Relaxed surfaces of KSc21Te32 (P2/m)

Miller indices refer to the conventional cell with roughly a = 7.2 Å, b = 16.6 Å, c = 13.8 Å, beta = 100.0°. A slab's termination, or an adsorbate's site, needn't be the most stable one. Unless it was free, the lattice is the bulk crystal's, which may come from another functional.

A (101) slab (2 K, 42 Sc and 64 Te atoms), relaxed in r2SCAN+rVV10 with the first 54 atoms held:
108
Lattice="16.6167 0 0 0 16.6526 0 0 0 24.6656" pbc="T T F"
Te 0 16.514 10.584
Te 4.193 8.225 10.715
Te 12.423 8.225 10.715
Te 8.308 12.37 10.737
Sc 6.238 1.925 10.823
Sc 10.378 1.925 10.823
Te 0 4.072 10.761
Te 8.308 4.099 10.78
Sc 2.057 6.179 10.797
Sc 6.172 6.179 10.797
Sc 10.445 6.179 10.797
Sc 14.56 6.179 10.797
Te 0 8.286 10.833
Te 8.308 8.26 10.813
Sc 6.238 10.434 10.77
Sc 10.378 10.434 10.77
Te 4.146 12.382 10.776
Te 12.471 12.382 10.776
Sc 2.06 14.506 10.797
Sc 14.557 14.506 10.797
Te 4.146 16.629 10.818
Te 12.471 16.629 10.818
Te 4.193 4.134 10.879
Te 12.423 4.134 10.879
Te 8.308 16.641 10.856
Te 0 12.497 11.009
K 0 0 13.735
Sc 4.228 0 13.735
Sc 8.308 0 13.735
Sc 12.389 0 13.735
Te 6.242 2.081 13.718
Te 10.375 2.081 13.718
Sc 0 4.192 13.656
Te 2.056 6.247 13.699
Te 14.561 6.247 13.699
Te 6.258 6.285 13.737
Te 10.359 6.285 13.737
Sc 0 8.326 13.735
Sc 8.308 8.326 13.735
Te 6.258 10.368 13.733
Te 10.359 10.368 13.733
Sc 4.261 12.397 13.683
Sc 12.355 12.397 13.683
Te 2.26 14.44 13.716
Te 14.357 14.44 13.716
Te 2.26 2.213 13.754
Te 14.357 2.213 13.754
Sc 4.261 4.255 13.787
Sc 12.355 4.255 13.787
Te 2.056 10.405 13.77
Te 14.561 10.405 13.77
Sc 0 12.46 13.814
Te 6.242 14.572 13.752
Te 10.375 14.572 13.752
K 0 12.355 6.264
Te 2.296 10.083 7.257
Te 14.321 10.083 7.257
Te 2.026 1.872 7.413
Te 14.591 1.872 7.413
Te 6.077 14.321 7.37
Te 10.54 14.321 7.37
Te 1.947 6.188 7.807
Te 14.67 6.188 7.807
Te 6.244 10.345 7.829
Te 10.373 10.345 7.829
Te 2.203 14.537 7.772
Te 14.414 14.537 7.772
Te 6.239 1.996 7.891
Te 10.378 1.996 7.891
Te 6.273 6.114 7.873
Te 10.343 6.114 7.873
Sc 4.274 8.069 7.946
Sc 12.342 8.069 7.946
Sc 0 16.597 7.86
Sc 0 3.826 7.995
Sc 8.308 4.021 8.002
Sc 4.148 12.321 8.001
Sc 12.469 12.321 8.001
Sc 8.308 12.582 7.989
Sc 4.301 16.649 8.05
Sc 12.315 16.649 8.05
Sc 0 8.356 8.055
Te 0 4.249 16.486
Sc 6.267 10.578 16.544
Sc 10.349 10.578 16.544
Sc 6.178 14.738 16.531
Sc 10.439 14.738 16.531
Te 4.135 0.024 16.591
Te 12.482 0.024 16.591
Sc 2.047 2.225 16.58
Sc 14.569 2.225 16.58
Sc 6.083 6.348 16.606
Sc 10.533 6.348 16.606
Te 0 8.334 16.629
Te 8.308 8.505 16.617
Sc 2.04 10.332 16.562
Sc 14.577 10.332 16.562
Te 4.181 12.521 16.601
Te 12.436 12.521 16.601
Te 4.172 4.306 16.652
Te 12.444 4.306 16.652
Te 8.308 16.597 16.66
Te 0 12.35 16.773
Te 0 0.441 17.236
Te 4.371 8.642 17.331
Te 12.246 8.642 17.331
Te 8.308 12.602 17.26
Te 8.308 4.998 17.591

A (11-1) slab (2 K, 42 Sc and 64 Te atoms), relaxed in r2SCAN+rVV10 with the first 46 atoms held:
108
Lattice="14.2533 0 0 -2.4156 17.9791 0 0 0 29.9201" pbc="T T F"
Te 1.236 13.97 12.401
Sc 10.764 9.615 12.522
Sc 1.208 0.593 12.574
Sc 8.334 0.59 12.573
Te 5.97 5.141 12.559
Te 13.062 5.117 12.575
Sc 3.49 9.569 12.634
Te 8.274 14.12 12.572
Te 11.734 16.082 13.207
Sc 4.78 2.668 13.317
Te 2.367 7.053 13.301
Sc 0 11.45 13.346
Te 9.498 7.027 13.366
Te 4.757 15.997 13.412
Sc 11.889 2.587 13.512
Te 3.652 0.168 14.127
Sc 8.334 4.393 14.144
Te 5.97 8.932 14.125
Te 8.274 17.92 14.142
Te -1.191 8.937 14.153
Te 7.109 1.938 14.905
Te 2.392 10.888 14.92
Te 0.024 1.848 15
Te 9.56 10.798 15.015
K 0 15.358 14.96
Sc 7.127 15.358 14.96
Te 3.607 3.799 15.767
Te 10.699 3.805 15.795
Sc 8.334 8.343 15.776
Te -1.236 12.568 15.793
Te 5.98 12.795 15.778
Sc 4.78 10.149 16.408
Te 9.497 14.718 16.508
Sc 2.416 1.286 16.575
Te 0.048 5.683 16.619
Te 7.171 5.709 16.554
Sc 11.889 10.068 16.603
Te 2.52 14.633 16.713
Sc 13.179 3.167 17.286
Te 3.607 7.619 17.345
Sc 1.208 12.143 17.346
Sc 8.334 12.146 17.347
Te 5.98 16.595 17.348
Sc 5.905 3.121 17.398
Te 10.699 7.595 17.361
Te -1.236 16.745 17.519
K 11.674 0.808 8.019
Te 3.655 11.346 8.005
Te 11.958 4.309 8.657
Te 7.204 13.328 8.713
Te 1.273 6.328 9.401
Te 3.536 15.302 9.442
Te 10.677 15.253 9.395
Sc 5.851 10.989 9.598
Te 4.834 8.243 10.243
Sc 2.718 12.684 10.206
Te 7.041 17.353 10.191
Sc -0.033 3.965 10.296
Te 11.861 8.221 10.265
Te -0.022 17.272 10.269
Sc 9.402 12.881 10.382
Te 8.423 10.072 10.808
Sc 10.955 5.612 10.868
Sc 5.925 14.798 10.911
Te 1.202 10.243 11.011
Te 5.976 1.255 11.102
Te 13.085 1.35 11.143
Sc 3.445 5.821 11.132
Sc -1.295 14.879 11.086
Te 2.453 3.153 11.581
Sc 0.062 7.67 11.669
Te 11.928 12.119 11.678
Sc 2.414 16.677 11.671
Sc 9.402 16.675 11.658
Te 9.567 3.215 11.873
Sc 7.052 7.775 11.913
Te 4.847 12.134 11.969
Te 11.844 0.581 17.966
Sc 9.612 4.944 17.99
Te 7.123 9.559 18.064
Sc 11.982 14.104 18.092
Sc 2.403 5.084 18.209
Sc 4.735 14.013 18.238
Te 4.721 0.62 18.304
Te -0.071 9.615 18.376
Sc 13.245 6.909 18.793
Te 3.591 11.407 18.82
Sc 1.34 15.878 18.845
Te 1.225 2.521 18.938
Sc 8.287 16.048 18.919
Sc 5.741 7.088 19.02
Te 10.74 11.468 18.966
Te 8.253 2.655 19.166
Sc 4.831 17.845 19.533
Sc 14.032 0.202 19.685
Te 4.808 4.494 19.668
Te 11.827 4.477 19.697
Sc 2.521 8.78 19.662
Te 0.001 13.489 19.659
Te 7.132 13.394 19.834
Sc 10.811 1.755 20.329
Te 1.162 6.416 20.505
Te 3.591 15.465 20.516
Te 10.769 15.461 20.527
Sc 9.605 13.071 20.765
Te 4.777 8.387 21.21
Te 7.064 17.362 21.191
Te 12.999 1.256 21.957

A (12-2) slab (3 K, 63 Sc and 96 Te atoms), relaxed in r2SCAN+rVV10 with the first 66 atoms held:
162
Lattice="18.0273 0 0 8.3312 19.8487 0 0 0 29.7627" pbc="T T F"
Sc 14.777 4.526 12.258
Sc 18.027 6.955 12.324
K 13.179 16.88 12.324
Sc 21.277 9.385 12.391
Te 2.813 6.62 12.838
Te 6.16 9.065 12.845
Te 17.576 4.115 12.894
Te 9.522 11.485 12.915
Te 12.735 13.802 12.903
Te 19.369 18.969 12.885
Te 14.37 1.626 12.957
Te 16.231 16.445 12.989
Sc 22.193 18.602 13.449
Sc 9.014 8.744 13.493
Sc 12.34 11.031 13.486
Sc 15.603 13.671 13.47
Sc 18.981 16.144 13.45
Sc 17.188 1.285 13.603
Te 18.472 13.205 13.818
Te 5.3 3.367 14.038
Te 8.594 5.841 14.03
Te 11.867 8.279 14.047
Te 25.017 18.232 14.012
Te 2 0.848 14.062
Te 15.18 10.787 14.071
Te 21.788 15.749 14.055
Sc 14.777 7.992 14.522
Sc 4.848 0.571 14.637
Sc 11.438 5.471 14.596
Sc 18.027 10.371 14.556
Sc 6.59 15.395 14.596
Sc 8.098 2.95 14.67
Te 7.696 0.155 15.122
Te 11.008 2.663 15.146
Te 20.875 10.094 15.131
Te 9.419 15.042 15.137
Te 14.281 5.101 15.162
Te 17.576 7.575 15.155
Te 6.19 12.559 15.18
Te 12.735 17.586 15.375
Sc 5.687 9.657 15.589
Sc 13.862 2.198 15.7
Sc 9.014 12.189 15.744
Sc 12.225 14.647 15.742
Sc 15.603 17.12 15.723
Sc 18.866 19.76 15.706
Te 8.506 9.316 16.235
Te 14.975 14.345 16.204
Te 16.715 1.877 16.348
Te 5.3 6.828 16.298
Te 11.838 11.822 16.308
Te 18.472 16.988 16.29
Te 21.685 19.306 16.278
Te 2.035 4.322 16.355
Sc 1.598 1.557 16.802
Sc 4.848 3.987 16.868
Sc 8.098 6.416 16.935
K 18.027 13.911 16.868
Te 4.397 1.146 17.438
Te 7.661 3.651 17.382
Te 11.008 6.096 17.389
Te 17.583 10.834 17.447
Te 24.217 16 17.429
Te 14.37 8.516 17.459
Te 21.079 13.477 17.533
Te 9.522 18.506 17.502
K 17.733 0.088 7.293
Te 6.324 1.872 8.33
Te 19.528 11.888 8.329
Te 9.939 4.287 8.429
Te 22.836 14.356 8.424
Te 7.955 16.747 8.361
Te 11.307 19.336 8.364
Te 11.83 0.789 8.758
Te 7.2 11.111 9.044
Te 13.515 16.113 9.021
Sc 14.104 19.022 9.144
Sc 9.023 1.555 9.153
Sc 22.122 11.695 9.157
Te 10.413 13.626 9.154
Sc 7.486 14.043 9.208
Sc 10.71 16.632 9.183
Te 16.911 18.579 9.405
Sc 12.373 3.375 9.537
Te 15.152 3.813 9.451
Te 18.525 6.269 9.468
Te 3.853 8.764 9.481
Sc 17.981 3.628 10.22
Te 6.235 5.623 10.196
Sc 3.227 6.027 10.223
Sc 6.614 8.519 10.199
Sc 9.935 10.988 10.212
Sc 13.27 13.388 10.185
Sc 19.618 18.269 10.225
Te 2.839 3.13 10.273
Te 9.45 8.096 10.586
Te 12.689 10.593 10.571
Te 15.982 13.06 10.601
Te 19.39 15.474 10.605
Te 22.557 17.975 10.588
Te 17.561 0.72 10.694
Sc 18.813 12.557 10.904
Sc 5.701 2.889 11.003
Sc 9.057 5.21 10.982
Sc 2.371 0.293 11.1
Sc 25.383 17.621 11.123
Sc 22.203 15.092 11.162
Te 5.229 0.145 11.764
Te 8.501 2.479 11.781
Te 11.896 4.875 11.826
Te 15.209 7.278 11.815
Te 18.479 9.754 11.774
Te 21.691 12.278 11.845
Te 7.043 14.782 11.848
Te 10.102 17.389 11.805
Sc 13.884 5.788 18.069
Sc 20.483 10.694 18.109
Sc 5.793 13.137 18.141
Sc 9.02 15.612 18.078
Sc 17.196 8.087 18.2
Sc 12.335 18.124 18.203
Te 10.185 0.37 18.539
Te 5.277 10.251 18.481
Te 13.509 2.881 18.559
Te 8.659 12.756 18.629
Te 11.827 15.206 18.59
Te 15.171 17.677 18.592
Te 16.686 5.29 18.92
Te 20.013 7.828 18.875
Sc 16.405 2.405 19.019
Sc 19.688 4.962 18.969
Sc 4.886 7.392 18.979
Sc 11.538 12.282 19.033
Sc 12.95 0.006 19.344
Sc 17.968 17.405 19.405
Te 7.676 7.268 19.631
Te 4.358 4.714 19.696
Te 1.096 2.156 19.751
Te 14.235 12.153 19.905
Sc 10.424 6.876 20.002
Te 20.857 17.124 20.026
Sc 13.878 9.355 20.098
Sc 17.129 11.733 20.098
Sc 23.744 16.636 20.08
Te 24.16 19.643 20.097
Te 11.049 9.71 20.199
Sc 20.496 14.098 20.166
Te 17.657 14.63 20.18
Sc 9.113 19.074 20.163
Te 19.875 11.404 20.849
Te 8.444 16.422 20.845
Te 13.249 6.429 20.85
Te 16.58 9.018 20.895
Te 23.275 13.972 20.889
Te 11.86 18.755 20.95
Te 6.75 1.93 21.046
Sc 12.357 3.725 21.044
Sc 14.704 19.136 20.953
Sc 9.444 1.309 21.111
Te 9.748 4.294 21.191
Te 12.287 1.107 21.958
Te 17.253 18.448 21.982

A (11-2) slab (2 K, 42 Sc and 64 Te atoms), relaxed in r2SCAN+rVV10 with the first 46 atoms held:
108
Lattice="18.0273 0 0 -4.848 17.4808 0 0 0 27.1051" pbc="T T F"
Sc 2.424 1.115 11.642
Te 8.506 3.37 11.61
Sc 14.777 5.535 11.57
Te 2.813 7.707 11.585
Te 9.419 16.437 11.617
Sc 9.014 9.929 11.666
Te -2.848 12.051 11.693
Te 5.292 1.136 12.223
Te -0.452 5.303 12.291
Te 11.867 9.624 12.322
Sc 0 11.776 12.269
Te 6.19 14.05 12.304
Sc 12.225 16.213 12.304
Te -3.052 16.042 12.827
Te 8.594 7.265 12.94
Sc 14.777 9.47 12.855
Te 2.848 11.658 12.897
Sc 9.014 13.84 12.944
Te 14.37 2.916 12.999
Sc 5.687 11.355 13.453
Te 11.038 0.478 13.58
Te 5.3 4.878 13.59
Sc 11.438 7.055 13.582
Te -0.452 9.231 13.575
Te 11.838 13.632 13.584
K 0 15.795 13.582
Sc 17.188 2.755 13.712
Sc 13.862 0.269 14.221
Te 14.281 6.845 14.225
Te 8.506 11.194 14.165
Te 2 2.452 14.268
Sc 8.098 4.64 14.309
Te 3.052 15.549 14.337
Te 11.008 4.486 14.843
Te 16.686 0.059 14.861
Sc 4.848 2.334 14.895
Te 5.3 8.807 14.873
Te -0.444 12.974 14.941
Sc 5.802 15.378 14.861
Te 7.696 2.059 15.471
Sc 13.862 4.181 15.499
Sc 2.424 12.995 15.523
Te 8.608 15.153 15.548
Te 2.035 6.403 15.579
Sc 8.098 8.575 15.595
Te 14.37 10.74 15.555
Te 3.932 8.923 7.822
K 17.716 0.007 7.933
Te 9.957 4.295 7.915
Te 6.327 1.94 8.443
Te 0.498 6.459 8.394
Sc 6.486 8.532 8.905
Te 11.853 1.006 9.106
Te 15.159 4.095 9.054
Te 9.273 8.518 9.051
Te -1.871 17.203 9.095
Sc 12.38 3.711 9.24
Sc 3.216 6.442 9.189
Sc 9.03 1.845 9.292
Te 6.195 5.838 9.256
Te 0.498 10.508 9.717
Te 12.781 14.664 9.754
Sc -0.039 4.119 9.862
Sc 0.922 17.031 9.912
Te 2.832 3.665 10.085
Sc 9.085 5.854 10.155
Te 3.759 16.66 10.279
Te 15.189 8.086 10.419
Sc 3.197 10.133 10.396
Te 9.604 12.427 10.447
Sc -2.447 14.752 10.468
Te 0.356 14.275 10.618
Sc 5.69 3.554 10.841
Sc -0.009 7.962 10.909
Te 6.142 10.391 10.872
Te 17.606 1.426 11.078
Te 11.897 5.761 11.052
Sc 12.319 12.271 11.221
Sc 6.45 16.645 11.16
Sc 10.531 1.786 15.98
Sc 11.561 14.934 16.016
Te 5.27 12.688 16.087
Te 11.043 8.246 16.185
Te 16.703 3.963 16.273
Sc 4.826 6.153 16.308
Sc -0.864 10.534 16.4
Sc 1.519 3.909 16.509
Te -0.354 17.337 16.512
Sc 2.47 16.813 16.714
Te 13.28 1.753 16.751
Te 7.649 6.013 16.763
Sc 13.921 8.437 16.947
Te -3.773 14.928 16.878
Te 2.012 10.565 17.074
Sc -0.884 14.568 17.249
Sc 4.948 10.067 17.313
Te 5.264 16.873 17.383
Te 4.149 3.607 17.458
Te -1.343 8.016 17.723
Sc 1.554 7.969 17.759
Sc 13.845 12.298 17.896
Sc 10.517 10.329 17.96
Te 11.01 13.035 18.018
Te 1.856 14.386 18.045
Te 7.74 9.941 18.12
Te -1.491 12.178 18.739
Te 4.18 7.701 18.759
Te 12.985 9.779 19.251

A (12-1) slab (3 K, 63 Sc and 96 Te atoms), relaxed in r2SCAN+rVV10 with the first 40 atoms held:
162
Lattice="14.2533 0 0 -4.8311 21.5556 0 0 0 34.0222" pbc="T T F"
Te -0.024 6.505 15.647
Sc 8.348 9.22 15.646
Te 4.757 1.067 15.72
Sc 5.919 3.772 15.675
Sc 13.046 3.774 15.677
Sc 1.074 9.144 15.739
Te 9.471 11.821 15.748
Te 2.339 11.866 15.695
Sc 3.503 14.612 15.726
Te 4.728 17.181 15.722
Te -2.439 17.296 15.658
Te 7.144 6.464 15.772
Sc -0.051 16.151 16.862
K 0 0 17.011
Sc 7.127 0 17.011
Te 8.274 2.689 16.983
Te 1.236 2.911 17.036
Sc 2.365 5.539 16.998
Te 3.554 8.126 17.002
Te 10.647 8.098 17.01
Sc -2.416 10.778 17.011
Sc 4.711 10.778 17.011
Te 5.868 13.43 17.021
Te -1.225 13.458 17.012
Sc 7.057 16.017 17.024
Te 8.186 18.645 16.986
Te 1.149 18.866 17.039
Sc 9.473 5.404 17.161
Te 4.694 4.374 18.3
Sc 5.919 6.944 18.296
Te -0.048 9.734 18.274
Te 7.083 9.69 18.328
Sc 8.348 12.412 18.283
Te 2.278 15.092 18.251
Sc -3.623 17.781 18.345
Sc 3.503 17.784 18.347
Te 4.666 20.489 18.302
Te 11.861 4.259 18.365
Sc 1.074 12.335 18.376
Te 9.446 15.05 18.376
Te 7.207 12.752 7.951
Te 11.713 6.542 8.495
Te 1.286 9.108 9.14
Te -1.12 19.869 9.144
Te 8.52 9.137 9.213
Te 10.757 14.473 9.183
Sc 9.426 11.908 9.346
Sc 0.017 6.671 9.542
Te -2.08 10.928 10.039
Te 2.444 5.361 10.195
Sc 10.954 8.445 10.43
Sc 6.271 13.278 10.432
Te 7.097 16.012 10.44
Te 0.004 16.189 10.442
Te 4.799 10.684 10.464
Te 2.37 21.497 10.491
Sc 3.463 8.042 10.647
Sc 1.041 18.983 10.607
Sc -1.331 13.614 10.74
K 9.381 4.976 10.89
Te 5.946 6.862 11.392
Te 3.607 17.755 11.44
Te 1.326 12.52 11.542
Sc -2.151 20.367 11.596
Te 10.609 1.562 11.709
Te 3.555 1.666 11.704
Sc 7.176 9.533 11.693
Sc 0.084 9.885 11.702
Sc 9.503 15.068 11.695
Te -3.614 17.809 11.71
Sc 4.525 4.46 11.879
Sc 2.23 15.237 11.904
Te -1.101 7.23 11.986
Te 8.403 12.288 11.972
Sc 4.546 20.521 11.972
Sc 5.968 16.763 12.921
Te 7.086 19.448 12.891
Sc 5.931 0.588 13.029
Te 7.015 3.303 12.98
Te 9.482 8.441 13.025
Sc 3.63 11.321 13.005
Te 4.68 14.07 12.981
Te -0.064 3.195 13.098
Te 2.354 8.743 13.134
Sc -1.331 16.698 13.071
Te -2.461 14.09 13.2
Te -0.036 19.402 13.186
Sc 12.81 0.705 13.268
Te -3.714 21.035 13.983
Sc 2.31 2.153 14.308
Sc 9.422 2.247 14.311
Te 8.234 15.675 14.343
Sc 9.427 18.294 14.292
Te 3.498 4.846 14.413
Te 5.916 10.196 14.378
Te -1.21 10.287 14.368
Te 1.153 15.685 14.378
Te 3.439 21.076 14.448
Te 10.645 4.917 14.491
Sc 11.84 7.627 14.462
Te 11.645 1.226 15.731
Te -2.223 20.329 18.291
Te -1.223 16.639 19.532
Te 5.983 0.48 19.575
Te 8.27 5.871 19.644
Te 3.506 11.359 19.645
Sc -2.418 13.928 19.56
Te 5.924 16.709 19.609
Sc -0.005 3.262 19.73
Te 1.188 5.881 19.679
Te 10.632 11.268 19.654
Sc 0 19.308 19.711
Sc 7.112 19.403 19.714
Te 13.136 0.521 20.039
Te 9.458 2.154 20.836
Te 11.883 7.466 20.823
Sc -3.388 20.851 20.754
Te 7.068 12.812 20.889
Te 9.486 18.36 20.924
Sc 10.753 4.858 20.951
Te 4.743 7.486 21.041
Sc 5.792 10.235 21.017
Te -0.06 13.115 20.997
Te 2.408 18.253 21.042
Sc 3.491 20.968 20.993
Te 2.336 2.108 21.131
Sc 3.455 4.792 21.101
Te 10.523 14.325 22.036
Sc 4.876 1.035 22.051
Sc 7.192 6.319 22.118
Te 1.02 9.267 22.051
Sc 4.898 17.095 22.144
Te 13.036 3.747 22.312
Sc -0.081 6.488 22.327
Sc 9.338 11.671 22.32
Sc 2.246 12.022 22.329
Te 5.868 19.889 22.318
Te -1.186 19.994 22.313
Sc 11.574 1.189 22.426
Te 8.096 9.035 22.48
Te 5.815 3.8 22.582
Te 3.476 14.694 22.631
K 0.042 16.579 23.132
Sc 10.753 7.942 23.282
Sc 8.382 2.572 23.416
Sc 5.959 13.514 23.375
Te 7.052 0.059 23.532
Te 9.418 5.367 23.58
Te 2.325 5.544 23.582
Sc 3.151 8.277 23.59
Te 4.624 10.871 23.559
Sc -1.532 13.11 23.593
Te 6.978 16.195 23.827
Te 11.503 10.627 23.983
Sc 9.406 14.885 24.48
Sc -0.003 9.647 24.676
Te -1.334 7.082 24.839
Te 0.902 12.419 24.809
Te 10.542 1.687 24.878
Te 8.137 12.448 24.882
Te -2.291 15.014 25.527
Te 2.215 8.804 26.071

A (112) slab (3 K, 63 Sc and 96 Te atoms), relaxed in r2SCAN+rVV10 with the first 54 atoms held:
162
Lattice="18.1406 0 0 -6.8615 20.6448 0 0 0 28.0684" pbc="T T F"
Te 10.92 3.977 12.122
Te 1.289 19.431 12.124
Te 13.783 9.119 12.176
Sc -2.975 11.676 12.218
Te -1.342 14.199 12.201
Sc -0.069 16.873 12.156
Te -5.808 19.958 12.501
Sc 7.997 12.401 12.629
Sc 5.142 7.142 12.664
Te 6.602 9.743 12.695
Te 9.451 14.862 12.673
Sc 10.852 17.488 12.684
Te 3.788 4.64 12.757
Te 11.936 0.044 13.204
Sc 13.213 2.695 13.219
Te 14.791 5.215 13.194
Sc -1.971 7.793 13.222
Sc 0.986 12.891 13.226
Te 2.263 15.542 13.24
Sc 3.669 18.115 13.222
Te -0.592 10.371 13.25
Te 7.597 5.843 13.75
Te 10.411 10.946 13.688
Te 4.748 0.724 13.771
Sc 6.202 3.185 13.815
Sc 9.057 8.443 13.781
Sc -3.515 18.742 13.761
Te -4.995 16.273 13.944
Te 15.541 1.386 14.244
Sc -0.967 3.91 14.227
Te 0.416 6.467 14.268
Te 3.279 11.609 14.323
Te 6.049 16.8 14.32
Sc 7.406 19.358 14.288
Te -1.095 17.386 14.84
Te 8.546 2.009 14.892
Sc 9.994 4.446 14.897
Te 11.326 7.146 14.907
Sc 12.826 9.696 14.856
Te -3.941 12.301 14.878
Sc 8.4 15.355 15.341
K 0 0 15.393
Te 1.54 2.762 15.424
Sc 2.879 5.289 15.446
Te 4.244 7.788 15.392
Sc 5.64 10.322 15.393
Te 7.035 12.857 15.394
Te 9.739 17.882 15.362
Te 12.374 3.259 15.947
Te 15.22 8.344 15.909
Sc -1.547 10.949 15.931
Te -0.047 13.499 15.879
Sc 1.285 16.199 15.889
Te 2.734 18.635 15.895
Te 4.433 13.637 7.152
Te -2.37 13.753 7.318
Te 1.839 8.903 7.361
Te -1.057 4.187 7.735
Te 7.106 19.516 7.86
Sc 3.136 11.433 8.044
Sc 0.386 6.549 8.191
Te 12.234 9.669 8.195
Te 9.6 4.73 8.314
Te 0.055 20.439 8.332
Te 17.872 0.027 8.513
Sc -3.884 11.761 8.487
Te 8.208 15.509 8.484
Sc 8.43 2.042 8.835
Sc 11.325 7.096 8.825
Te 13.572 5.612 8.933
Te 10.787 0.728 9.037
Te 2.611 5.177 9.037
Sc 6.527 13.209 8.95
Sc 9.2 18.319 9.021
Sc 0.909 2.539 9.062
Te 5.43 10.31 9.063
Sc 3.843 7.852 9.158
Te 0.613 16.276 9.391
Sc -0.517 13.576 9.498
Te 3.395 1.293 9.586
Sc 11.934 3.357 9.621
Sc 2.1 18.743 9.571
Te -1.666 10.884 9.764
K -3.502 15.602 9.828
Te 9.004 11.833 9.929
Te 11.677 16.95 9.851
Sc -4.97 19.571 9.945
Te 6.192 6.625 10.028
Sc 10.23 14.444 10.057
Sc 15.824 4.555 10.441
Te 1.938 12.357 10.439
Sc 6.09 19.969 10.427
Te 14.284 2.084 10.538
Te -0.955 7.183 10.531
Te 4.503 17.586 10.476
Te 12.834 12.892 10.712
Sc 11.376 10.393 10.94
Sc 5.696 0.241 11.008
Te 7.011 2.843 11.035
Sc 8.493 5.327 11.017
Te 9.889 7.896 11.026
Te -2.454 18.365 11.059
Te 0.034 3.234 11.629
Te 5.644 13.617 11.578
Sc 1.436 5.83 11.687
Te 2.788 8.485 11.662
Sc 4.256 11.125 11.65
Te 8.454 18.817 11.666
Te 5.22 3.859 16.434
Te 8.023 8.992 16.403
Te 10.836 14.103 16.382
Sc 3.835 1.296 16.502
Sc 12.185 16.777 16.511
Te -4.292 19.239 16.518
Te 16.255 4.498 16.909
Te 3.754 14.765 17.028
Sc 5.076 17.451 17.004
Sc 2.228 12.222 17.093
Te 6.701 19.852 17.051
Sc 14.911 1.98 17.178
Te 0.867 9.68 17.205
Te -0.662 20.525 17.445
Te -3.535 15.428 17.482
Te 9.062 5.062 17.604
Te 11.982 10.218 17.623
Sc 13.133 12.875 17.612
Sc -1.991 17.953 17.625
Sc 7.503 2.553 17.724
Sc 10.395 7.688 17.785
Sc 0.492 3.222 17.954
Te 4.687 10.932 18.044
Sc 6.27 13.37 17.993
Te 7.498 15.929 18.04
Te 1.863 5.811 18.098
Sc 3.376 8.156 18.055
Sc 11.478 3.745 18.512
Te 17.09 0.974 18.556
Sc 14.358 8.792 18.575
Te -2.624 11.604 18.576
Te 0.298 16.586 18.582
Te 9.862 1.35 18.74
Te 12.76 6.417 18.899
Sc 9.938 14.592 19.007
Te 2.734 1.824 19.075
Sc 7.231 9.566 19.09
Te 11.035 17.297 19.15
Sc 5.147 20.515 19.239
Sc 2.558 15.509 19.448
Sc -0.286 10.598 19.577
Te 8.186 12.345 19.692
Te 13.522 2.206 19.825
Te 4.293 17.769 19.817
Sc 4.954 0.467 19.89
Te 5.269 7.74 19.947
Te 1.577 12.801 19.898
Sc -4.694 16.204 19.887
Te 9.372 8.381 20.235
Te 12.314 13.609 20.298
Te 6.575 2.574 20.383
K 15.572 4.985 20.361
Te -1.617 8.324 20.373
Te -2.852 18.342 20.368

A (021) slab (2 K, 42 Sc and 64 Te atoms), relaxed in r2SCAN+rVV10 with the first 46 atoms held:
108
Lattice="7.2779 0 0 2.1836 31.6105 0 0 0 29.7139" pbc="T T F"
Sc 4.725 5.137 12.143
Sc 3.639 1.083 12.226
Sc 3.457 24.811 12.194
Sc 4.593 28.692 12.174
Sc 6.004 8.963 12.262
Sc 2.178 20.829 12.325
Te 5.957 2.698 12.989
Te 7.145 6.477 13.051
Te 1.163 10.412 13.056
Te 2.4 14.368 13.09
Te 3.517 18.329 13.108
Te 4.598 22.241 13.118
Te 5.841 26.221 13.064
Te 6.836 30.124 13.06
Sc 5.946 19.677 13.937
K 0 0 13.978
Sc 3.515 11.934 14.019
Sc 4.731 15.805 13.978
Te 4.864 9.369 14.838
Te 5.945 13.282 14.848
Te 2.625 1.486 14.897
Te 3.621 5.389 14.892
Te 7.062 17.242 14.866
Te 8.299 21.199 14.9
Te 2.317 25.134 14.905
Te 3.504 28.912 14.967
Sc 7.283 10.781 15.631
Sc 3.457 22.647 15.694
Sc 5.823 30.528 15.73
Sc 4.868 2.919 15.782
Sc 6.004 6.8 15.762
Sc 4.736 26.474 15.813
Te 7.277 4.29 16.629
Te 1.11 8.21 16.635
Te 2.362 12.169 16.624
Te 3.517 16.156 16.624
Te 4.698 20.103 16.634
Te 5.893 24.005 16.635
Te 7.092 27.983 16.61
Te 5.957 0.322 16.834
Sc 4.731 13.66 17.449
Sc 2.365 5.719 17.512
Sc 5.946 17.5 17.459
Sc 7.096 21.524 17.512
Sc 8.246 25.548 17.565
Sc 2.184 29.388 17.575
Te 7.52 21.455 7.473
Te 1.192 1.443 7.644
Te 8.392 25.512 7.82
Te 3.821 9.776 7.881
Te 4.946 13.683 7.882
Te 6.072 17.606 7.893
Sc 2.07 22.89 8.848
Sc 4.941 31.215 8.83
Sc 5.928 11.226 8.881
Sc 7.11 15.154 8.942
Sc 8.251 19.148 8.853
Sc 3.343 26.619 9.028
Te 2.379 16.575 9.338
Te 1.217 12.627 9.382
Te 5.604 28.315 9.36
Te 6.16 4.758 9.564
Te 7.281 8.66 9.596
Te 4.707 24.27 9.577
Te 5.023 0.726 9.693
Te 3.44 20.503 9.686
Sc 7.401 2.25 10.102
Sc 2.425 10.101 10.249
Sc 3.508 14.125 10.403
Sc 4.699 17.968 10.399
Sc 7.068 25.831 10.364
Sc 1.109 6.142 10.59
Te 3.477 31.229 11.172
Te 2.417 3.664 11.255
Te 3.558 7.583 11.303
Te 4.76 11.538 11.432
Te 5.911 15.502 11.413
Te 7.078 19.486 11.379
Te 8.267 23.414 11.435
Te 2.095 27.323 11.428
Te 5.948 11.094 18.208
Te 2.254 22.991 18.321
Te 3.456 26.928 18.435
Te 3.649 3.287 18.486
Te 4.795 7.109 18.516
Te 8.274 18.983 18.469
Te 4.45 31.019 18.475
Te 7.044 15.051 18.661
Sc 1.089 12.525 19.097
Sc 2.336 16.492 19.091
Sc 4.711 0.785 19.249
Sc 6.181 4.626 19.183
Sc 7.247 8.584 19.155
Sc 3.395 20.357 19.523
Te 5.791 21.877 20.038
Te 1.105 6.111 20.133
Te 3.348 13.969 20.073
Te 4.558 17.872 20.116
Te 7.869 29.754 20.062
Te 7.48 25.762 20.477
Te 6.704 2.136 20.765
Sc 8.129 22.985 20.768
Sc 2.251 27.629 20.845
Sc 2.875 31.205 20.807
Te 1.195 10.352 20.972
K 4.632 11.058 21.447
Te 2.447 21.214 22.008
Te 3.805 29.236 22.461
